Relaxed structures: R32 Ga7Te10(01-12) on P4mm BaTiO3(110)

1 cell of Ga7Te10(01-12) on 6 of BaTiO3(110), with [01-1-1] along [1-12]; the film is strained by −3.0% and −4.4% in the plane and +2.3% along its normal. The learned potential PET-MAD placed the film on the substrate, for up to three pairs of terminations. DFT then relaxed up to 6 Å on each side of the interface, with the rest of the substrate held and the rest of the film rigid, and the same atoms of each slab alone.

The interface (42 Ba, 56 Ga, 126 O, 80 Te and 42 Ti atoms), relaxed in r2SCAN+rVV10:
346
Lattice="8.0758 5.6231 0 -8.0758 11.2463 0 0 0 64" pbc="T T F"
O 1.973 1.396 6.948
O -2.065 7.019 6.948
O 1.973 7.019 6.948
O 6.011 7.019 6.948
O -2.065 12.642 6.948
O 1.973 12.642 6.948
Ba -0.002 5.618 7.969
Ba 4.036 5.618 7.969
Ba -4.04 11.241 7.969
Ba -0.002 11.241 7.969
Ba 4.036 11.241 7.969
Ba -0.002 16.864 7.969
O -0.073 2.929 8.131
O 3.964 2.929 8.131
O -4.111 8.552 8.131
O -0.074 8.552 8.131
O 3.964 8.552 8.131
O -0.073 14.175 8.131
Ti 2.059 2.592 8.212
Ti -1.979 8.215 8.212
Ti 2.059 8.215 8.212
Ti 6.097 8.215 8.212
Ti -1.979 13.838 8.212
Ti 2.059 13.838 8.212
O -2.082 4.353 9.455
O 1.956 4.353 9.455
O 5.994 4.353 9.455
O -6.12 9.976 9.455
O -2.082 9.976 9.455
O 1.956 9.976 9.455
O 1.985 1.456 9.619
O -2.053 7.079 9.619
O 1.985 7.079 9.619
O 6.023 7.079 9.619
O -2.053 12.702 9.619
O 1.985 12.702 9.619
Ti -1.934 5.542 10.925
Ti 2.103 5.542 10.925
Ti 6.141 5.542 10.925
O -0.091 5.612 10.922
O 3.947 5.612 10.922
O 7.985 5.612 10.922
Ti -5.972 11.165 10.925
O -4.129 11.235 10.922
Ti -1.935 11.165 10.925
O -0.091 11.235 10.922
Ti 2.103 11.165 10.925
O 3.947 11.236 10.922
Ba 0.016 2.79 10.968
Ba -4.022 8.413 10.968
Ba 0.016 8.413 10.968
Ba 4.054 8.413 10.968
Ba -4.022 14.036 10.968
Ba 0.016 14.036 10.968
O 1.974 1.406 12.35
O -2.063 4.217 12.35
O 1.974 4.217 12.35
O 6.012 4.217 12.35
O -2.063 7.029 12.35
O 1.974 7.029 12.35
O 6.012 7.029 12.35
O -6.101 9.84 12.35
O -2.063 9.84 12.35
O 1.974 9.841 12.35
O -2.063 12.652 12.35
O 1.974 12.652 12.35
Ti -1.951 2.812 13.756
O -0.085 2.812 13.756
Ti 2.087 2.812 13.756
O 3.953 2.812 13.756
Ba -4.025 5.623 13.756
Ba 0.013 5.623 13.756
Ba 4.051 5.623 13.756
Ti -5.989 8.435 13.756
O -4.123 8.435 13.756
Ti -1.951 8.435 13.756
O -0.085 8.435 13.756
Ti 2.087 8.435 13.756
O 3.953 8.435 13.756
Ba -8.063 11.246 13.756
Ba -4.025 11.246 13.756
Ba 0.013 11.246 13.756
Ti -1.951 14.058 13.756
O -0.085 14.058 13.756
O 1.974 1.406 15.162
O -2.063 4.217 15.162
O 1.974 4.217 15.162
O 6.012 4.217 15.162
O -2.063 7.029 15.162
O 1.974 7.029 15.162
O 6.012 7.029 15.162
O -6.101 9.84 15.162
O -2.063 9.84 15.162
O 1.974 9.841 15.162
O -2.063 12.652 15.162
O 1.974 12.652 15.162
Ba 0.013 2.812 16.568
Ti -1.951 5.623 16.568
O -0.085 5.623 16.568
Ti 2.087 5.623 16.568
O 3.953 5.623 16.568
Ti 6.125 5.623 16.568
O 7.991 5.623 16.568
Ba -4.025 8.435 16.568
Ba 0.013 8.435 16.568
Ba 4.05 8.435 16.568
Ti -5.989 11.246 16.568
O -4.123 11.246 16.568
Ti -1.951 11.246 16.568
O -0.085 11.246 16.568
Ti 2.087 11.246 16.568
O 3.953 11.246 16.568
Ba -4.025 14.058 16.568
Ba 0.013 14.058 16.568
O 1.974 1.406 17.974
O -2.063 4.217 17.974
O 1.974 4.217 17.974
O 6.012 4.217 17.974
O -2.063 7.029 17.974
O 1.974 7.029 17.974
O 6.012 7.029 17.974
O -6.101 9.84 17.974
O -2.063 9.84 17.974
O 1.974 9.841 17.974
O -2.063 12.652 17.974
O 1.974 12.652 17.974
Ti -1.951 2.812 19.379
O -0.085 2.812 19.379
Ti 2.087 2.812 19.379
O 3.953 2.812 19.379
Ba -4.025 5.623 19.379
Ba 0.013 5.623 19.379
Ba 4.051 5.623 19.379
Ti -5.989 8.435 19.379
O -4.123 8.435 19.379
Ti -1.951 8.435 19.379
O -0.085 8.435 19.379
Ti 2.087 8.435 19.379
O 3.953 8.435 19.379
Ba -8.063 11.246 19.379
Ba -4.025 11.246 19.379
Ba 0.013 11.246 19.379
Ti -1.951 14.058 19.379
O -0.085 14.058 19.379
O 1.962 1.42 20.752
O -2.059 4.229 20.832
O 1.979 4.229 20.817
O 6.008 4.213 20.834
O 6.013 7.018 20.809
O -2.067 7.068 20.849
O 1.979 7.057 20.756
O -6.109 9.842 20.821
O -2.054 9.894 20.779
O 1.973 9.854 20.832
O -2.07 12.683 20.845
O 1.971 12.666 20.763
Ti 6.113 5.64 22.144
Ti -1.944 11.262 22.113
Ba 0.014 2.826 22.179
Ba 4.012 2.807 22.21
Ti -1.94 5.607 22.238
Ti 2.118 5.56 22.215
O 3.976 5.614 22.223
O 7.953 5.614 22.228
O -0.1 5.658 22.231
Ba -4.04 8.418 22.161
Ba 0.031 8.429 22.155
Ba 4.057 8.437 22.185
Ti -5.998 11.209 22.217
Ti 2.113 11.201 22.205
O -4.122 11.26 22.215
O -0.113 11.284 22.216
O 3.957 11.254 22.234
Ba 0.021 14.079 22.184
O 1.931 1.472 23.461
O 2.011 7.1 23.493
O -2.058 9.807 23.489
O 1.979 12.74 23.477
O 5.992 7.034 23.603
O -2.055 4.246 23.673
O 5.98 4.253 23.744
O 1.941 4.37 23.659
O -6.124 9.986 23.691
O 1.95 10.022 23.711
O -2.076 6.979 23.793
O -2.071 12.588 23.81
Ti -1.955 8.627 24.832
O -0.088 2.822 24.949
O 3.873 2.789 24.921
Ti 2.104 8.255 24.908
Ti 6.121 8.343 24.915
O -0.09 8.482 24.948
Ti 2.089 13.838 24.927
Ti -1.976 14.107 24.922
Ti 2.016 2.553 24.984
O -4.09 8.471 24.966
O 3.97 8.543 24.953
Ba -4.086 11.22 25.001
O -0.082 14.089 25.018
Ba 0.079 5.669 25.08
Ba 0.036 11.274 25.098
Ba -4.018 5.624 25.151
Ba 3.997 5.574 25.236
Ba 8.013 5.582 25.201
O -6.155 12.48 26.101
O 2.028 12.614 26.144
O 1.981 7.109 26.195
O -2.047 9.965 26.182
O 5.942 6.905 26.267
O -2.297 14.573 26.714
Te -1.767 4.386 27.53
Ga 6.141 7.548 27.972
Ga -2.042 10.142 28.028
Te 2.379 4.171 28.15
Ga -3.368 14.189 28.17
Te -4.164 11.634 28.373
Te -2.001 7.71 28.692
Te -0.01 11.618 28.698
Te 0.134 0.612 28.984
Te 3.732 10.829 29.787
Te 4.407 6.933 29.915
Ga 1.354 9.967 29.97
Ga 1.109 2.828 30.051
Te -6.097 8.895 30.299
Te -2.004 14.345 30.509
Ga 6.512 5.641 30.939
Ga -4.566 10.843 30.851
Ga -1.649 8.327 31.131
Ga 5.134 9.086 31.254
Te -0.519 4.338 31.417
Te 0.93 7.901 31.407
Ga 3.017 12.611 31.63
Te -2.239 10.744 32.022
Te -5.737 12.798 32.09
Ga -3.617 14.268 32.654
Te 2.901 5.147 32.818
Te -2.823 6.945 33.01
Te 1.095 11.768 33.214
Te 7.159 6.04 33.398
Ga 1.615 9.219 33.66
Te 4.251 9.084 33.795
Ga -3.263 9.361 34.036
Ga 4.751 6.534 34.078
Te -5.688 9.82 34.693
Te -2.25 13.413 34.69
Ga 2.055 4.675 35.302
Ga 2.016 13.006 35.347
Te -0.22 5.945 35.569
Ga 0.499 8.477 35.717
Te 1.712 2.248 35.992
Te -1.751 9.798 36.151
Te -3.98 6.166 36.461
Te 4.012 5.924 36.564
Ga -2.553 15.023 36.682
Te -0.339 16.372 37.187
Te 0.35 12.569 37.393
Te -2.176 3.214 37.763
Ga -3.159 8.278 37.804
Te 1.898 8.644 38.012
Ga -0.576 5.177 38.073
Ga 2.342 2.707 38.423
Ga 2.376 11.18 38.401
Ga 1.003 14.723 38.73
Te -3.176 13.538 38.804
Ga 6.97 6.874 39.01
Te -4.678 9.934 39.043
Te 1.674 5.081 39.414
Te -1.733 6.964 39.609
Ga 0.294 8.562 40.137
Te -1.227 10.703 40.249
Te 1.161 1.31 40.36
Te 5.049 6.086 40.648
Te 3.038 11.605 40.831
Ga -2.506 14.784 41.094
Te 0.129 14.649 41.229
Ga 0.691 3.679 41.47
Ga 0.629 12.099 41.511
Te -1.733 4.138 42.127
Te 1.704 7.732 42.123
Ga -2.067 10.24 42.736
Ga 5.97 7.324 42.781
Te -4.342 11.51 43.003
Ga -3.623 14.042 43.15
Te -2.41 7.813 43.426
Te 2.203 4.117 43.585
Te -0.026 0.485 43.895
Te -0.109 11.489 43.997
Ga 1.402 9.342 44.115
Te 3.615 10.691 44.621
Te 4.304 6.888 44.827
Ga 0.795 2.597 45.237
Te -6.298 8.779 45.197
Te -2.224 14.209 45.445
Ga -4.698 10.742 45.507
Ga 6.33 5.499 45.834
Ga -1.779 8.272 45.857
Te 0.778 7.857 46.238
Ga 4.957 9.041 46.164
Ga 2.848 12.438 46.444
Te -0.723 4.252 46.476
Te -2.447 10.645 46.848
Te -5.854 12.529 47.043
Ga -3.828 14.127 47.571
Te 2.727 5.021 47.683
Te -2.961 6.875 47.794
Te 0.928 11.651 48.082
Te 6.992 5.924 48.265
Ga 1.448 9.103 48.527
Te 4.083 8.967 48.663
Ga 4.583 6.418 48.945
Ga -3.43 9.244 48.904
Te -5.855 9.703 49.561
Te -2.417 13.296 49.557
Ga 1.888 4.559 50.169
Ga 1.849 12.889 50.214
Te -0.388 5.828 50.437
Ga 0.331 8.361 50.584
Te 1.544 2.131 50.859
Te -1.918 9.681 51.019
Te -4.148 6.05 51.329
Te 3.831 5.857 51.411
Ga -2.748 14.943 51.51
Te -0.618 16.344 52.193
Te 0.19 12.498 52.265
Ga -3.313 8.153 52.707
Te 5.702 8.745 52.78
Te 1.63 8.506 52.915
Ga -0.659 5.005 52.954
Ga 2.195 11.014 53.218
Ga 2.031 2.557 53.379
Te -3.398 13.335 53.534
Ga 0.902 14.702 53.547
Te -4.79 9.864 53.924
Te 1.673 5.048 54.065
Ga 6.763 6.867 54.186
Te -1.908 6.75 54.511
Ga -0.01 8.495 55.102
Ga -2.396 15.064 55.169
Te 0.971 1.291 55.357
Te -1.615 10.498 55.519
Te 2.818 11.442 55.684
Te 4.812 6.075 55.764
Ga 0.348 11.979 55.874
Te -0.016 14.549 56.109
Ga 0.257 5.404 56.524
Te 1.459 7.813 57.056

The strained slab of R32 Ga7Te10(01-12) alone (56 Ga and 80 Te atoms), relaxed in r2SCAN+rVV10:
136
Lattice="8.0758 5.6231 0 -8.0758 11.2463 0 0 0 44.8" pbc="T T F"
Te -1.807 4.149 7.272
Te -4.152 11.598 8.588
Ga 6.217 7.888 8.723
Te 2.268 4.2 8.848
Ga -1.91 10.308 8.854
Te 0.178 11.712 8.909
Te -1.974 7.791 9.021
Te 0.071 0.614 9.44
Ga -3.898 14.005 9.579
Te 3.851 10.843 10.234
Ga 1.439 10.033 10.313
Te 4.423 6.966 10.458
Ga 0.988 2.814 10.646
Te -6.148 8.838 10.786
Ga -4.581 10.788 11.17
Te -1.928 14.288 11.198
Ga 6.512 5.659 11.456
Ga -1.639 8.305 11.532
Te 0.962 8.013 11.837
Ga 5.107 9.112 11.814
Te -0.567 4.39 11.969
Ga 3.033 12.565 12.121
Te -2.28 10.723 12.434
Te -5.702 12.724 12.526
Te 2.872 5.164 13.326
Ga -3.667 14.275 13.265
Te -2.783 6.961 13.478
Te 1.094 11.763 13.734
Te 7.158 6.035 13.918
Ga 1.614 9.214 14.18
Te 4.25 9.079 14.315
Ga 4.75 6.529 14.598
Ga -3.264 9.356 14.556
Te -5.689 9.815 15.213
Te -2.251 13.408 15.209
Ga 2.054 4.67 15.822
Ga 2.015 13.001 15.867
Te -0.222 5.94 16.089
Ga 0.498 8.473 16.237
Te 1.711 2.243 16.512
Te -1.752 9.793 16.671
Te -3.981 6.161 16.981
Te 4.011 5.919 17.084
Ga -2.554 15.018 17.202
Te -0.34 16.367 17.707
Te 0.349 12.564 17.913
Te -2.177 3.209 18.283
Ga -3.16 8.273 18.323
Te 1.897 8.639 18.532
Ga -0.577 5.172 18.593
Ga 2.341 2.702 18.943
Ga 2.375 11.175 18.92
Te -3.177 13.533 19.324
Ga 1.002 14.718 19.25
Ga 6.969 6.869 19.53
Te -4.678 9.929 19.563
Te 1.673 5.076 19.934
Te -1.734 6.96 20.129
Ga 0.293 8.558 20.657
Te -1.228 10.698 20.769
Te 1.16 1.305 20.88
Te 5.048 6.081 21.168
Te 3.037 11.6 21.351
Ga -2.507 14.779 21.614
Te 0.128 14.644 21.749
Ga 0.69 3.674 21.99
Ga 0.628 12.094 22.031
Te -1.734 4.133 22.647
Te 1.703 7.727 22.643
Ga 5.969 7.319 23.3
Ga -2.067 10.235 23.256
Te -4.343 11.505 23.523
Ga -3.624 14.037 23.67
Te -2.411 7.808 23.946
Te 2.202 4.112 24.105
Te -0.027 0.48 24.415
Te -0.11 11.484 24.517
Ga 1.401 9.337 24.635
Te 3.614 10.686 25.141
Te 4.303 6.883 25.346
Te -6.299 8.774 25.716
Ga 0.794 2.592 25.757
Ga -4.699 10.737 26.026
Te -2.225 14.204 25.965
Ga 6.329 5.494 26.354
Ga -1.78 8.267 26.377
Ga 4.956 9.036 26.684
Te 0.777 7.852 26.758
Te -0.724 4.247 26.996
Ga 2.847 12.434 26.964
Te -2.448 10.64 27.368
Te -5.855 12.524 27.563
Ga -3.829 14.122 28.091
Te 2.726 5.016 28.203
Te -2.962 6.87 28.314
Te 0.927 11.646 28.602
Te 6.991 5.919 28.785
Ga 1.447 9.098 29.047
Te 4.082 8.962 29.182
Ga -3.431 9.239 29.423
Ga 4.582 6.413 29.465
Te -5.856 9.698 30.081
Te -2.419 13.291 30.077
Ga 1.887 4.554 30.689
Ga 1.848 12.884 30.734
Te -0.389 5.823 30.956
Ga 0.33 8.356 31.104
Te 1.543 2.126 31.379
Te -1.919 9.676 31.539
Te -4.149 6.045 31.849
Te 3.83 5.853 31.931
Ga -2.749 14.938 32.03
Te -0.619 16.34 32.712
Te 0.189 12.493 32.785
Ga -3.314 8.148 33.227
Te 5.701 8.74 33.3
Te 1.629 8.501 33.435
Ga -0.66 5 33.474
Ga 2.194 11.009 33.738
Ga 2.03 2.552 33.899
Te -3.399 13.33 34.054
Ga 0.901 14.697 34.067
Te -4.791 9.859 34.444
Te 1.672 5.043 34.585
Ga 6.762 6.862 34.706
Te -1.909 6.745 35.03
Ga -0.011 8.49 35.622
Ga -2.397 15.059 35.688
Te 0.969 1.286 35.877
Te -1.616 10.493 36.039
Te 2.817 11.437 36.204
Te 4.811 6.07 36.284
Ga 0.347 11.974 36.394
Te -0.017 14.544 36.629
Ga 0.256 5.399 37.044
Te 1.458 7.808 37.576
